Relaxed point defects in SmGeO (R-3m)

Each is one defect in a periodic cell, named by the atoms that it adds and removes. Nearby atoms may have rearranged, and its site needn't be the most stable one. Unless it was free, the lattice is the bulk crystal's, which may come from another functional.

Sm in place of one Ge atom (Ge15O16Sm17, charge -3), loosely relaxed in r2SCAN:
48
Lattice="-7.8235 -6.7754 0 7.8235 -6.7754 0 1.9559 -5.6461 8.5251" pbc="T T T"
Ge -3.881 -4.56 0.547
Ge -0.025 -4.553 0.547
Ge 0.08 -11.241 0.594
Ge -5.917 -7.866 0.551
Ge 1.937 -7.919 0.587
Ge 5.853 -7.872 0.586
Ge 3.836 -4.464 0.567
Sm -1.934 -8.818 0.651
Sm -1.983 -12.364 2.776
Sm 3.928 -9.065 2.788
Sm 7.863 -8.963 2.839
Sm -1.889 -5.657 2.812
Sm 1.947 -5.67 2.797
Sm 1.953 -12.479 2.859
Sm 0.098 -9.037 2.944
Sm -4.133 -8.944 2.892
O -1.89 -10.105 3.244
O -3.814 -6.694 3.315
O -0.098 -13.441 3.379
O 1.995 -10.172 3.448
O 5.843 -10.165 3.357
O 3.905 -6.776 3.352
O 1.873 -3.519 3.371
O 0.055 -6.778 3.453
O -1.998 -12.375 5.137
O -3.755 -9.17 5.1
O 7.693 -9.082 5.12
O 3.873 -9.017 5.112
O 5.912 -12.406 5.175
O 1.99 -12.31 5.198
O 0.032 -9.002 5.242
O 1.946 -5.644 5.173
Sm 3.867 -13.616 5.646
Sm 0.086 -13.599 5.708
Sm 5.818 -10.158 5.722
Sm -5.874 -10.048 5.691
Sm 3.892 -6.752 5.688
Sm -1.899 -10.195 5.764
Sm 1.972 -10.148 5.815
Sm 0.01 -6.714 5.787
Ge 2.235 -14.75 7.728
Ge -2.226 -14.697 7.797
Ge 5.861 -14.647 8.015
Ge -3.915 -11.274 7.967
Ge 3.907 -11.318 7.988
Ge 7.824 -11.165 8.012
Ge 1.919 -7.857 8.026
Ge 0.013 -11.551 8.104

Sm in place of one Ge atom (Ge15O16Sm17, charge -2, atomic moments summing to 0.5 μB), loosely relaxed in r2SCAN:
48
Lattice="-7.8235 -6.7754 0 7.8235 -6.7754 0 1.9559 -5.6461 8.5251" pbc="T T T"
Ge -3.878 -4.555 0.546
Ge 3.86 -4.461 0.55
Ge 0.05 -11.253 0.562
Ge -5.896 -7.87 0.553
Ge 1.922 -7.92 0.565
Ge 5.857 -7.884 0.583
Ge -0.026 -4.536 0.552
Sm -1.954 -8.773 0.707
Sm -1.994 -12.356 2.777
Sm 3.928 -9.06 2.781
Sm 1.934 -5.679 2.791
Sm -1.896 -5.633 2.812
Sm 1.97 -12.495 2.855
Sm -4.169 -8.952 2.934
Sm 7.861 -8.966 2.852
Sm 0.142 -9.05 2.963
O -1.89 -10.076 3.231
O 3.899 -6.777 3.332
O -3.8 -6.714 3.32
O -0.101 -13.434 3.354
O 2.006 -10.194 3.44
O 5.849 -10.154 3.365
O 0.035 -6.795 3.432
O 1.854 -3.532 3.369
O -1.989 -12.369 5.127
O -3.764 -9.174 5.133
O 3.877 -9.01 5.105
O -0.137 -15.83 5.181
O 5.908 -12.409 5.172
O 2 -12.312 5.203
O 0.053 -9.013 5.248
O 1.944 -5.648 5.158
Sm 0.089 -13.565 5.672
Sm 3.876 -13.619 5.656
Sm 5.809 -10.166 5.713
Sm -5.878 -10.062 5.691
Sm 3.889 -6.75 5.678
Sm -1.894 -10.188 5.762
Sm 1.991 -10.149 5.823
Sm 0.01 -6.724 5.776
Ge 2.208 -14.749 7.744
Ge -2.224 -14.692 7.79
Ge 5.868 -14.651 8.007
Ge -3.909 -11.276 7.977
Ge 3.905 -11.306 8.001
Ge 7.821 -11.224 8.007
Ge 1.933 -7.855 8.018
Ge 0.012 -11.535 8.106

Sm in place of one O atom (Ge16O15Sm17, charge +1, atomic moments summing to 1.2 μB), loosely relaxed in r2SCAN:
48
Lattice="-7.8235 -6.7754 0 7.8235 -6.7754 0 1.9559 -5.6461 8.5251" pbc="T T T"
Ge -5.691 -8.037 0.44
Ge 5.695 -8.023 0.441
Ge -0.002 -11.083 0.461
Ge -0.015 -4.602 0.53
Ge 3.851 -4.496 0.546
Ge -1.961 -7.891 0.579
Ge 1.952 -7.901 0.582
Ge -3.839 -4.51 0.559
Sm -0.005 -13.586 1.405
Sm -1.917 -5.68 2.839
Sm 1.909 -5.682 2.844
Sm -2.268 -12.228 2.895
Sm 2.252 -12.222 2.888
Sm -3.951 -8.995 2.85
Sm -0.011 -9.034 2.854
Sm 3.934 -9 2.854
Sm 0 -2.648 2.914
O 5.777 -10.232 3.427
O -1.991 -10.057 3.411
O 1.967 -10.047 3.414
O -3.845 -6.791 3.412
O 0.001 -6.819 3.406
O 3.819 -6.796 3.415
O 2.036 -3.467 3.428
O 0.017 -15.814 5.171
O -1.974 -12.41 5.156
O 1.993 -12.389 5.151
O 5.893 -12.439 5.199
O -3.918 -9.015 5.2
O -0.004 -9.03 5.2
O 3.935 -9.017 5.206
O 1.955 -5.653 5.235
Sm 0.012 -13.531 5.59
Sm 3.935 -13.549 5.747
Sm -1.947 -10.141 5.748
Sm -5.843 -10.171 5.764
Sm 5.854 -10.178 5.753
Sm 1.963 -10.141 5.757
Sm 0.01 -6.776 5.758
Sm 3.898 -6.788 5.767
Ge -1.818 -14.706 7.906
Ge 5.749 -14.728 7.941
Ge 1.938 -14.526 7.94
Ge -0.006 -11.319 7.948
Ge 1.955 -8.009 7.944
Ge 3.905 -11.302 7.976
Ge -3.826 -11.246 7.979
Ge 7.743 -11.242 7.97

Sm in place of one O atom (Ge16O15Sm17, charge +3), loosely relaxed in r2SCAN:
48
Lattice="-7.8235 -6.7754 0 7.8235 -6.7754 0 1.9559 -5.6461 8.5251" pbc="T T T"
Ge -0.003 -11.005 0.474
Ge -5.612 -8.085 0.478
Ge 5.622 -8.047 0.476
Ge -1.956 -7.89 0.609
Ge 1.956 -7.891 0.599
Ge -0.006 -4.614 0.576
Ge -3.834 -4.492 0.598
Ge 3.836 -4.504 0.591
Sm 0.011 -13.575 1.107
Sm -1.935 -5.687 2.846
Sm -2.181 -12.288 2.868
Sm 2.156 -12.272 2.857
Sm -3.932 -9.015 2.879
Sm -0.005 -9.007 2.875
Sm 3.914 -9.009 2.882
Sm 1.927 -5.68 2.859
Sm -0.008 -2.532 2.881
O 5.831 -10.22 3.412
O -1.988 -10.118 3.403
O 1.972 -10.104 3.411
O -3.888 -6.773 3.397
O 0.002 -6.79 3.422
O 3.857 -6.773 3.419
O 1.97 -3.457 3.427
O 0.014 -15.778 5.133
O -1.944 -12.436 5.14
O 1.945 -12.417 5.12
O 5.886 -12.43 5.2
O -3.92 -9.023 5.195
O 0.007 -9.027 5.2
O 3.928 -9.015 5.21
O 1.962 -5.641 5.249
Sm 0.006 -13.539 5.688
Sm 3.923 -13.541 5.731
Sm -1.93 -10.155 5.736
Sm 5.846 -10.174 5.743
Sm -5.852 -10.156 5.754
Sm 1.958 -10.168 5.751
Sm 0.01 -6.772 5.756
Sm 3.904 -6.776 5.764
Ge -1.78 -14.744 7.927
Ge 5.717 -14.742 7.933
Ge 1.949 -14.488 7.945
Ge -0.008 -11.308 7.986
Ge 3.906 -11.298 7.985
Ge -3.775 -11.224 7.972
Ge 7.702 -11.207 7.974
Ge 1.953 -8.056 7.962

Sm in place of one O atom (Ge16O15Sm17, charge -1), loosely relaxed in r2SCAN:
48
Lattice="-7.8235 -6.7754 0 7.8235 -6.7754 0 1.9559 -5.6461 8.5251" pbc="T T T"
Ge -5.699 -8.019 0.431
Ge 5.706 -8.013 0.418
Ge -0.014 -11.118 0.47
Ge -0.031 -4.596 0.504
Ge -3.826 -4.518 0.539
Ge 3.849 -4.489 0.529
Ge -1.956 -7.889 0.572
Ge 1.941 -7.89 0.569
Sm -0.01 -13.61 1.486
Sm -0.013 -9.051 2.842
Sm -3.94 -8.991 2.834
Sm 3.936 -9.001 2.844
Sm -2.347 -12.2 2.925
Sm 2.327 -12.198 2.905
Sm -1.871 -5.661 2.853
Sm 1.877 -5.654 2.866
Sm 0.003 -2.731 2.964
O 5.735 -10.219 3.43
O -1.979 -10.03 3.42
O 1.951 -10.027 3.413
O 0.005 -6.863 3.405
O -3.812 -6.804 3.422
O 3.786 -6.812 3.417
O 2.086 -3.441 3.426
O 0.028 -15.809 5.189
O 5.871 -12.457 5.219
O -1.996 -12.378 5.161
O 2.003 -12.382 5.154
O -3.907 -9.01 5.208
O -0.009 -9.021 5.204
O 3.927 -9.023 5.199
O 1.979 -5.679 5.254
Sm -0.001 -13.518 5.549
Sm 5.873 -10.184 5.738
Sm 0.008 -6.752 5.748
Sm 3.924 -13.556 5.753
Sm -5.848 -10.182 5.754
Sm -1.946 -10.128 5.753
Sm 1.962 -10.134 5.754
Sm 3.914 -6.811 5.769
Ge -1.819 -14.693 7.886
Ge 5.748 -14.72 7.936
Ge 1.929 -14.546 7.93
Ge -0.001 -11.336 7.912
Ge 1.97 -8 7.921
Ge -3.843 -11.253 7.995
Ge 3.896 -11.298 7.958
Ge 7.748 -11.247 7.97

Sm in place of one O atom (Ge16O15Sm17, charge -3), loosely relaxed in r2SCAN:
48
Lattice="-7.8235 -6.7754 0 7.8235 -6.7754 0 1.9559 -5.6461 8.5251" pbc="T T T"
Ge -5.61 -8.041 0.438
Ge 0.001 -11.095 0.477
Ge 1.996 -7.931 0.542
Ge 0.009 -4.635 0.504
Ge 3.843 -4.499 0.509
Ge -1.921 -7.915 0.568
Ge 5.161 -7.528 0.631
Ge -3.791 -4.508 0.552
Sm -0.093 -13.668 1.313
Sm 2.28 -12.264 2.85
Sm -3.905 -9.015 2.812
Sm 3.94 -8.954 2.847
Sm -2.37 -12.28 2.913
Sm 0.01 -9.08 2.856
Sm -1.835 -5.679 2.865
Sm 1.889 -5.667 2.886
Sm -0.002 -2.701 2.894
O 5.739 -10.241 3.399
O -1.944 -10.072 3.419
O 1.977 -10.082 3.411
O 0.034 -6.892 3.446
O -3.804 -6.81 3.426
O 2.086 -3.437 3.386
O 3.75 -6.806 3.591
O 0.048 -15.786 5.116
O 2.009 -12.404 5.109
O 5.874 -12.472 5.225
O -2.004 -12.384 5.175
O 3.917 -9.058 5.207
O -3.895 -9.027 5.179
O 0.018 -9.042 5.223
O 1.962 -5.662 5.275
Sm 0 -13.523 5.521
Sm 3.923 -13.57 5.749
Sm -5.863 -10.176 5.735
Sm -1.953 -10.151 5.748
Sm 5.891 -10.172 5.707
Sm 1.991 -10.149 5.767
Sm 0.031 -6.751 5.841
Sm 3.902 -6.819 5.853
Ge -1.791 -14.691 7.868
Ge 5.797 -14.742 7.891
Ge 1.924 -14.54 7.903
Ge 0.024 -11.348 7.924
Ge 3.908 -11.339 7.94
Ge 7.747 -11.123 7.893
Ge -3.824 -11.225 7.989
Ge 2.038 -7.994 8.024

Sm in place of one O atom (Ge16O15Sm17, charge +2, atomic moments summing to 0.6 μB), relaxed in r2SCAN:
48
Lattice="-7.8235 -6.7754 0 7.8235 -6.7754 0 1.9559 -5.6461 8.5251" pbc="T T T"
Ge 0.004 -11.057 0.428
Ge -5.643 -8.033 0.434
Ge 5.668 -8.01 0.468
Ge -1.957 -7.89 0.597
Ge 1.954 -7.896 0.589
Ge -0.013 -4.614 0.552
Ge -3.852 -4.515 0.58
Ge 3.849 -4.5 0.561
Sm 0.032 -13.56 1.324
Sm -1.935 -5.69 2.842
Sm 1.925 -5.69 2.846
Sm -2.243 -12.226 2.869
Sm 2.178 -12.244 2.879
Sm -3.941 -8.991 2.86
Sm -0.008 -9.027 2.859
Sm 3.915 -9.011 2.866
Sm 0.002 -2.66 2.898
O 5.772 -10.233 3.419
O -1.996 -10.078 3.408
O 1.976 -10.088 3.419
O -3.881 -6.767 3.409
O 0.003 -6.81 3.41
O 3.841 -6.793 3.416
O 2.03 -3.467 3.424
O -1.963 -12.418 5.136
O 1.971 -12.397 5.144
O 0.011 -15.806 5.154
O 5.891 -12.438 5.198
O -3.911 -9.009 5.196
O 0.007 -9.028 5.198
O 3.922 -9.016 5.216
O 1.959 -5.653 5.235
Sm 0.003 -13.535 5.64
Sm 3.928 -13.541 5.745
Sm 5.845 -10.18 5.747
Sm -1.936 -10.149 5.744
Sm -5.843 -10.164 5.752
Sm 1.958 -10.153 5.765
Sm 0.01 -6.774 5.754
Sm 3.906 -6.779 5.76
Ge -1.789 -14.726 7.91
Ge 5.742 -14.738 7.946
Ge 1.943 -14.502 7.938
Ge -3.815 -11.231 7.947
Ge -0.012 -11.319 7.968
Ge 3.906 -11.3 7.981
Ge 7.743 -11.227 7.971
Ge 1.962 -8.01 7.995

Sm in place of one O atom (Ge16O15Sm17, charge -2, atomic moments summing to 0.6 μB), loosely relaxed in r2SCAN:
48
Lattice="-7.8235 -6.7754 0 7.8235 -6.7754 0 1.9559 -5.6461 8.5251" pbc="T T T"
Ge 0.013 -11.083 0.449
Ge -5.605 -8.04 0.424
Ge 1.992 -7.93 0.543
Ge 0.011 -4.641 0.501
Ge 3.844 -4.507 0.527
Ge -1.92 -7.91 0.58
Ge 5.179 -7.535 0.619
Ge -3.801 -4.517 0.562
Sm -0.057 -13.654 1.277
Sm 2.248 -12.264 2.837
Sm -3.909 -8.991 2.82
Sm 3.925 -8.951 2.846
Sm -2.343 -12.27 2.889
Sm 0.009 -9.082 2.857
Sm -1.842 -5.685 2.866
Sm 1.878 -5.678 2.89
Sm 0.001 -2.74 2.885
O 5.73 -10.237 3.395
O -1.973 -10.074 3.418
O 1.986 -10.09 3.408
O -3.818 -6.786 3.416
O 2.109 -3.45 3.394
O 0.022 -6.902 3.452
O 3.751 -6.794 3.582
O 0.029 -15.771 5.114
O 1.996 -12.413 5.111
O 5.879 -12.467 5.234
O -1.996 -12.391 5.168
O 3.928 -9.055 5.203
O -3.901 -9.019 5.175
O 0.028 -9.048 5.224
O 1.964 -5.657 5.28
Sm -0.009 -13.522 5.56
Sm -5.867 -10.165 5.734
Sm 5.887 -10.18 5.706
Sm -1.945 -10.15 5.748
Sm 3.927 -13.564 5.752
Sm 1.991 -10.158 5.769
Sm 0.029 -6.762 5.847
Sm 3.901 -6.821 5.848
Ge 5.795 -14.756 7.904
Ge -1.784 -14.707 7.888
Ge 1.926 -14.52 7.909
Ge 0.019 -11.348 7.938
Ge 3.908 -11.337 7.943
Ge 7.756 -11.113 7.906
Ge -3.824 -11.211 7.967
Ge 2.048 -7.998 8.031

Sm in place of one O atom (Ge16O15Sm17, charge -4, atomic moments summing to 0.6 μB), loosely relaxed in r2SCAN:
48
Lattice="-7.8235 -6.7754 0 7.8235 -6.7754 0 1.9559 -5.6461 8.5251" pbc="T T T"
Ge -5.627 -8.089 0.442
Ge 0.132 -11.051 0.547
Ge 1.959 -7.948 0.537
Ge 0.009 -4.629 0.494
Ge -3.803 -4.519 0.55
Ge 3.862 -4.491 0.508
Ge -1.927 -7.917 0.576
Ge 5.091 -7.491 0.62
Sm -0.098 -13.671 1.284
Sm 2.281 -12.219 2.818
Sm -3.915 -9.018 2.814
Sm 3.945 -8.96 2.838
Sm -2.382 -12.267 2.903
Sm 0.026 -9.063 2.854
Sm -1.844 -5.685 2.862
Sm 1.883 -5.666 2.882
Sm 0.005 -2.717 2.898
O 5.74 -10.249 3.391
O -1.942 -10.059 3.422
O -3.82 -6.815 3.406
O 2.098 -3.447 3.413
O 1.98 -10.05 3.465
O 0.03 -6.886 3.454
O 3.752 -6.814 3.592
O 0.045 -15.782 5.12
O 1.996 -12.399 5.076
O 5.854 -12.484 5.203
O -2.002 -12.373 5.168
O 3.947 -9.061 5.214
O -3.901 -9.034 5.187
O 0.009 -9.034 5.242
O 1.978 -5.678 5.25
Sm -0.003 -13.522 5.526
Sm 3.901 -13.574 5.738
Sm 5.902 -10.191 5.705
Sm -5.878 -10.196 5.763
Sm -1.939 -10.139 5.753
Sm 1.998 -10.147 5.781
Sm 3.905 -6.827 5.855
Sm 0.036 -6.734 5.866
Ge -1.784 -14.686 7.86
Ge 5.78 -14.745 7.897
Ge 1.896 -14.541 7.87
Ge 0.034 -11.359 7.924
Ge 3.92 -11.347 7.943
Ge 7.783 -11.136 7.904
Ge -3.822 -11.241 7.991
Ge 2.026 -7.993 7.996

Ge in place of one Sm atom (Ge17O16Sm15, charge -1), loosely relaxed in r2SCAN:
48
Lattice="-7.8235 -6.7754 0 7.8235 -6.7754 0 1.9559 -5.6461 8.5251" pbc="T T T"
Ge 0.004 -11.298 0.547
Ge -1.936 -7.914 0.531
Ge 1.946 -7.915 0.545
Ge -3.908 -4.539 0.549
Ge -0.015 -4.536 0.539
Ge 3.921 -4.506 0.52
Ge -5.888 -7.906 0.558
Ge 5.886 -7.914 0.563
Sm -1.962 -12.427 2.787
Sm 1.954 -12.422 2.848
Sm -3.898 -9.045 2.784
Sm -0.02 -9.02 2.779
Sm 3.879 -9.028 2.782
Sm 7.803 -9.044 2.849
Sm -1.974 -5.655 2.785
Sm 1.946 -5.64 2.78
O 5.811 -10.181 3.337
O 1.915 -10.123 3.329
O -3.908 -6.821 3.33
O 3.902 -6.767 3.35
O 1.972 -3.398 3.335
O -1.955 -10.187 3.357
O -0.004 -6.774 3.364
O -0.018 -13.564 3.526
O -1.996 -12.403 5.123
O 5.869 -12.428 5.142
O 2.181 -12.28 5.083
O 7.805 -9.238 5.117
O -3.883 -9.042 5.141
O -0.015 -9.01 5.148
O 3.901 -9.009 5.138
O 1.966 -5.638 5.15
Ge -0.276 -13.498 5.637
Sm 3.896 -13.553 5.714
Sm -1.94 -10.17 5.717
Sm 1.951 -10.167 5.706
Sm 5.854 -10.176 5.705
Sm -5.872 -10.144 5.713
Sm 0.002 -6.757 5.719
Sm 3.903 -6.782 5.72
Ge 1.943 -14.667 7.936
Ge -0.009 -11.325 7.947
Ge 5.875 -14.671 7.997
Ge -1.938 -14.628 7.953
Ge -3.914 -11.287 7.983
Ge 3.91 -11.284 7.985
Ge 7.829 -11.292 7.978
Ge 1.952 -7.906 7.979

Ge in place of one Sm atom (Ge17O16Sm15, charge -3), loosely relaxed in r2SCAN:
48
Lattice="-7.8235 -6.7754 0 7.8235 -6.7754 0 1.9559 -5.6461 8.5251" pbc="T T T"
Ge -1.898 -7.873 0.526
Ge 3.94 -4.492 0.519
Ge 0.007 -11.246 0.571
Ge -5.838 -7.92 0.554
Ge 1.957 -7.903 0.572
Ge 5.872 -7.916 0.602
Ge -3.905 -4.513 0.575
Ge 0.002 -4.489 0.589
Sm -1.911 -12.49 2.847
Sm 2 -12.387 2.832
Sm -3.871 -9.047 2.795
Sm -0.022 -9.011 2.777
Sm 3.895 -8.995 2.833
Sm -1.964 -5.662 2.788
Sm 1.945 -5.609 2.791
Sm 7.767 -9.011 2.914
O 0.103 -13.537 3.066
O 5.757 -10.243 3.337
O 1.891 -10.092 3.328
O -3.873 -6.837 3.328
O 3.846 -6.734 3.339
O -1.931 -10.158 3.366
O 0.007 -6.746 3.366
O 2.033 -3.385 3.353
O 2.296 -12.219 5.045
O 7.867 -9.511 5.135
O -0.019 -8.958 5.145
O 1.971 -5.643 5.143
O 5.875 -12.439 5.155
O -2.098 -12.259 5.17
O 3.771 -9.056 5.177
O -3.852 -9.022 5.152
Ge -0.805 -13.996 5.497
Sm 3.905 -13.537 5.72
Sm -5.796 -10.181 5.737
Sm 1.896 -10.187 5.725
Sm -1.921 -10.134 5.749
Sm 5.8 -10.122 5.687
Sm 3.953 -6.822 5.699
Sm 0.014 -6.72 5.722
Ge 1.958 -14.634 7.903
Ge 5.88 -14.653 8.009
Ge -1.876 -14.609 7.958
Ge -3.914 -11.279 8.012
Ge 0.012 -11.266 7.972
Ge 3.909 -11.268 8.002
Ge 7.852 -11.298 8.009
Ge 1.956 -7.872 8.009

Ge in place of one Sm atom (Ge17O16Sm15, charge -5), loosely relaxed in r2SCAN:
48
Lattice="-7.8235 -6.7754 0 7.8235 -6.7754 0 1.9559 -5.6461 8.5251" pbc="T T T"
Ge 1.964 -7.955 0.549
Ge -1.905 -7.905 0.473
Ge 0.028 -11.27 0.62
Ge -5.791 -7.973 0.58
Ge 5.885 -7.962 0.608
Ge -3.87 -4.576 0.568
Ge 3.972 -4.573 0.636
Ge 0.059 -4.538 0.648
Sm -3.837 -9.05 2.796
Sm 3.917 -9.121 2.82
Sm 0.046 -9.013 2.771
Sm -1.92 -5.669 2.801
Sm 2.042 -5.67 2.842
O 0.094 -13.665 2.914
Sm -1.924 -12.451 2.878
Sm 1.937 -12.458 2.851
Sm 7.875 -9.07 2.895
O 1.937 -10.168 3.342
O -1.865 -9.995 3.282
O 3.805 -6.99 3.313
O -3.828 -6.816 3.339
O 5.857 -10.225 3.375
O 0.02 -6.753 3.378
O 2.086 -3.437 3.352
O -3.052 -11.802 4.746
O 2.262 -12.31 5.083
O 7.943 -9.446 5.118
O -3.883 -8.956 5.143
O 0.075 -8.943 5.137
O 5.912 -12.416 5.187
O 3.885 -9.151 5.174
O 1.922 -5.687 5.18
Ge -1.239 -12.845 5.624
Sm 3.937 -13.541 5.734
Sm -5.723 -10.228 5.715
Sm 1.914 -10.243 5.727
Sm -1.908 -10.132 5.735
Sm 5.932 -10.11 5.75
Sm 3.909 -6.865 5.762
Sm 0.017 -6.76 5.751
Ge -1.887 -14.688 7.906
Ge 1.966 -14.69 7.897
Ge 0.044 -11.291 7.934
Ge 5.893 -14.705 7.998
Ge -3.894 -11.328 8.041
Ge 3.963 -11.29 8.039
Ge 7.886 -11.317 8.046
Ge 1.985 -7.932 8.044

Ge in place of one Sm atom (Ge17O16Sm15, charge -7), loosely relaxed in r2SCAN:
48
Lattice="-7.8235 -6.7754 0 7.8235 -6.7754 0 1.9559 -5.6461 8.5251" pbc="T T T"
Ge -2.023 -7.934 0.533
Ge -0.091 -11.206 0.586
Ge -5.888 -7.998 0.635
Ge 1.849 -7.953 0.56
Ge -0.057 -4.564 0.632
Ge -3.961 -4.546 0.606
Ge 3.894 -4.541 0.605
Ge 5.784 -7.985 0.674
Sm -3.946 -9.107 2.827
Sm -0.097 -9.014 2.809
Sm 1.913 -5.68 2.822
O -0.119 -13.579 2.878
Sm -1.973 -12.44 2.877
Sm 1.955 -12.41 2.918
Sm 3.835 -9.138 2.889
Sm -2.098 -5.603 2.905
Sm 7.839 -8.998 3.01
O 5.832 -10.131 3.319
O 1.804 -10.028 3.291
O -3.847 -6.962 3.253
O -1.979 -10.106 3.42
O -0.045 -6.762 3.396
O 3.792 -6.842 3.352
O 2.005 -3.49 3.422
O 3.672 -11.455 4.476
O -2.39 -12.222 5.098
O 5.982 -12.534 5.212
O 7.707 -9.693 5.16
O -3.865 -9.086 5.204
O -0.017 -8.987 5.188
O 3.86 -8.902 5.205
O 1.93 -5.662 5.2
Ge 0.891 -13.179 5.53
Sm 3.824 -13.506 5.663
Sm 1.96 -10.365 5.669
Sm 5.643 -10.303 5.695
Sm -1.919 -10.196 5.762
Sm -5.885 -10.093 5.792
Sm 0.031 -6.796 5.779
Sm 3.861 -6.757 5.787
Ge 1.819 -14.486 7.723
Ge -1.973 -14.705 7.923
Ge 5.786 -14.689 8.02
Ge -0.022 -11.344 7.953
Ge 3.844 -11.33 8.029
Ge 7.795 -11.358 8.069
Ge -4.002 -11.307 8.125
Ge 1.895 -7.946 8.07

Ge in place of one Sm atom (Ge17O16Sm15, charge -2, atomic moments summing to 0.5 μB), loosely relaxed in r2SCAN:
48
Lattice="-7.8235 -6.7754 0 7.8235 -6.7754 0 1.9559 -5.6461 8.5251" pbc="T T T"
Ge -1.93 -7.889 0.52
Ge 1.941 -7.911 0.545
Ge 3.935 -4.516 0.533
Ge 0.012 -11.277 0.561
Ge -5.895 -7.906 0.596
Ge 5.876 -7.917 0.581
Ge -3.909 -4.527 0.572
Ge -0.007 -4.515 0.565
Sm -1.957 -12.428 2.786
Sm -3.88 -9.033 2.788
Sm -0.02 -9.006 2.774
Sm 3.875 -9.024 2.799
Sm -1.969 -5.643 2.791
Sm 1.956 -5.635 2.785
Sm 1.957 -12.415 2.861
Sm 7.811 -9.056 2.863
O 5.788 -10.188 3.334
O 1.893 -10.112 3.328
O -3.889 -6.817 3.328
O 3.891 -6.768 3.345
O 2.032 -3.409 3.328
O -0.004 -13.571 3.362
O -1.937 -10.16 3.352
O -0.001 -6.752 3.366
O -2.048 -12.3 5.117
O 2.251 -12.241 5.069
O 7.881 -9.43 5.093
O -3.857 -9.023 5.149
O -0.014 -8.974 5.145
O 1.99 -5.657 5.146
O 5.88 -12.413 5.152
O 3.838 -9.037 5.152
Ge -0.622 -13.754 5.525
Sm 3.908 -13.531 5.718
Sm -5.804 -10.181 5.724
Sm 1.926 -10.175 5.718
Sm -1.921 -10.134 5.734
Sm 5.85 -10.12 5.7
Sm 3.944 -6.816 5.714
Sm 0.013 -6.731 5.719
Ge 1.936 -14.659 7.913
Ge 5.875 -14.664 8.002
Ge -1.955 -14.626 8.012
Ge -3.905 -11.292 8.008
Ge -0.004 -11.29 7.952
Ge 3.913 -11.271 7.996
Ge 7.85 -11.296 7.988
Ge 1.95 -7.891 7.994

Ge in place of one Sm atom (Ge17O16Sm15, charge -4, atomic moments summing to 0.5 μB), loosely relaxed in r2SCAN:
48
Lattice="-7.8235 -6.7754 0 7.8235 -6.7754 0 1.9559 -5.6461 8.5251" pbc="T T T"
Ge -1.895 -7.889 0.495
Ge 1.956 -7.946 0.547
Ge 0.02 -11.267 0.59
Ge -5.821 -7.956 0.583
Ge 5.88 -7.958 0.602
Ge -3.875 -4.558 0.581
Ge 0.065 -4.521 0.64
Ge 3.972 -4.528 0.575
Sm 1.959 -12.446 2.847
Sm -3.826 -9.058 2.804
Sm 3.907 -9.1 2.815
Sm 0.026 -9.021 2.771
Sm -1.934 -5.653 2.802
Sm 2.001 -5.667 2.821
O 0.101 -13.642 2.936
Sm -1.934 -12.499 2.857
Sm 7.878 -9.061 2.901
O 1.924 -10.158 3.345
O -1.87 -10.065 3.299
O 3.825 -6.937 3.286
O -3.836 -6.829 3.332
O 5.85 -10.205 3.366
O 0.01 -6.753 3.375
O 2.095 -3.439 3.362
O -2.886 -11.923 4.854
O 2.261 -12.307 5.079
O 7.936 -9.438 5.123
O 0.051 -8.951 5.142
O 5.902 -12.405 5.18
O 3.87 -9.138 5.173
O -3.854 -8.986 5.154
O 1.931 -5.683 5.168
Ge -1.167 -12.997 5.616
Sm 3.932 -13.55 5.727
Sm -5.74 -10.216 5.724
Sm 1.911 -10.244 5.73
Sm 5.927 -10.113 5.734
Sm 0.012 -6.753 5.745
Sm -1.887 -10.137 5.751
Sm 3.86 -6.892 5.765
Ge 1.954 -14.677 7.886
Ge -1.896 -14.6 7.92
Ge 5.888 -14.696 8
Ge -3.89 -11.318 8.044
Ge 0.047 -11.271 7.964
Ge 3.958 -11.287 8.027
Ge 7.876 -11.317 8.032
Ge 1.971 -7.926 8.034

Ge in place of one Sm atom (Ge17O16Sm15, charge -6, atomic moments summing to 0.5 μB), loosely relaxed in r2SCAN:
48
Lattice="-7.8235 -6.7754 0 7.8235 -6.7754 0 1.9559 -5.6461 8.5251" pbc="T T T"
Ge -0.101 -11.186 0.533
Ge -2.037 -7.905 0.549
Ge -5.894 -7.979 0.635
Ge 1.875 -7.954 0.555
Ge -3.975 -4.539 0.605
Ge -0.062 -4.546 0.643
Ge 3.88 -4.536 0.581
Ge 5.791 -7.969 0.68
Sm -3.944 -9.107 2.829
Sm -0.109 -8.998 2.807
Sm 1.904 -5.664 2.826
O -0.109 -13.495 2.917
Sm -2.023 -12.446 2.851
Sm 1.999 -12.437 2.923
Sm 3.799 -9.161 2.905
Sm -2.082 -5.584 2.904
Sm 7.826 -8.949 3.015
O 1.749 -10.099 3.305
O 5.815 -10.104 3.317
O -3.817 -6.969 3.265
O 3.783 -6.85 3.349
O -1.964 -10.137 3.394
O -0.039 -6.77 3.393
O 1.989 -3.471 3.401
O 3.659 -11.466 4.47
O -2.347 -12.252 5.083
O 7.692 -9.675 5.146
O 6.002 -12.516 5.207
O -3.851 -9.1 5.204
O -0.018 -9.01 5.187
O 3.812 -8.913 5.22
O 1.931 -5.647 5.197
Ge 0.987 -13.367 5.564
Sm 3.894 -13.531 5.666
Sm 1.957 -10.367 5.683
Sm 5.643 -10.293 5.692
Sm -1.931 -10.215 5.761
Sm -5.905 -10.091 5.767
Sm 0.038 -6.802 5.776
Sm 3.865 -6.752 5.78
Ge 1.821 -14.471 7.787
Ge -1.978 -14.685 7.92
Ge 5.809 -14.688 8.019
Ge 7.781 -11.354 8.046
Ge -0.04 -11.311 7.982
Ge 3.837 -11.323 8.042
Ge -4.004 -11.301 8.1
Ge 1.894 -7.933 8.073
